Relaxed surfaces of Bi2Se3 (Pnma)

Miller indices refer to the conventional cell with roughly a = 11.8 Å, b = 4.1 Å, c = 11.6 Å. A slab's termination, or an adsorbate's site, needn't be the most stable one. Unless it was free, the lattice is the bulk crystal's, which may come from another functional.

A (100) slab (8 Bi and 12 Se atoms), relaxed in r2SCAN+D4:
20
Lattice="4.1233 0 0 0 11.5647 0 0 0 25.6771" pbc="T T F"
Se 3.093 7.95 7.122
Bi 1.031 6.28 8.049
Se 1.031 11.053 8.105
Se 3.093 4.149 9.192
Bi 3.093 9.744 9.387
Bi 1.031 1.986 10.114
Se 1.031 7.324 10.501
Se 3.093 0.523 11.344
Bi 3.093 5.326 11.657
Se 1.031 3.485 12.451
Se 3.093 9.267 13.226
Bi 1.031 11.108 14.02
Se 1.031 6.306 14.333
Se 3.093 1.542 15.176
Bi 3.093 7.768 15.563
Bi 1.031 3.962 16.29
Se 1.031 9.932 16.485
Bi 3.093 0.498 17.629
Se 3.093 5.271 17.573
Se 1.031 2.167 18.555

A (301) slab (24 Bi and 36 Se atoms), relaxed in r2SCAN+D4 with the first 30 atoms held:
60
Lattice="4.1233 0 0 0 36.7313 0 0 0 28.4449" pbc="T T F"
Se 1.031 28.553 11.532
Bi 1.031 12.47 11.872
Bi 3.093 26.281 12.025
Se 1.031 24.312 12.128
Bi 3.093 8.755 12.317
Bi 1.031 20.053 12.33
Se 3.093 4.496 12.519
Bi 1.031 2.527 12.622
Bi 3.093 16.338 12.775
Se 3.093 0.255 13.115
Bi 1.031 34.567 13.169
Se 1.031 10.235 13.619
Se 3.093 13.335 13.554
Se 3.093 32.845 13.952
Se 3.093 21.529 14.126
Se 1.031 18.202 14.319
Se 1.031 6.887 14.493
Se 3.093 29.496 14.826
Se 1.031 26.396 14.891
Se 1.031 2.745 15.33
Bi 3.093 5.165 15.275
Bi 1.031 23.393 15.67
Bi 3.093 0.473 15.823
Se 1.031 35.236 15.926
Bi 3.093 19.679 16.115
Bi 1.031 30.976 16.128
Se 3.093 15.419 16.317
Bi 1.031 13.451 16.42
Bi 3.093 27.261 16.573
Se 3.093 11.178 16.913
Se 3.093 7.065 7.395
Bi 1.031 8.59 8.587
Se 3.093 30.32 8.636
Bi 1.031 28.368 8.887
Se 1.031 3.18 9.346
Se 3.093 26.1 9.318
Bi 1.031 23.59 9.505
Bi 3.093 5.029 9.59
Se 3.093 21.818 9.821
Se 3.093 10.444 10.209
Se 1.031 32.89 10.62
Se 1.031 7.074 10.788
Se 1.031 15.417 11.107
Se 3.093 18.551 11.065
Bi 3.093 31.152 11.331
Bi 1.031 8.58 17.114
Se 3.093 24.315 17.338
Se 1.031 21.181 17.38
Se 3.093 32.658 17.657
Se 3.093 6.841 17.825
Se 1.031 29.288 18.236
Se 1.031 17.914 18.624
Bi 3.093 16.142 18.94
Bi 1.031 34.702 18.855
Se 1.031 13.631 19.127
Se 3.093 36.552 19.098
Bi 3.093 11.363 19.558
Se 1.031 9.412 19.809
Bi 3.093 31.141 19.858
Se 1.031 32.667 21.05
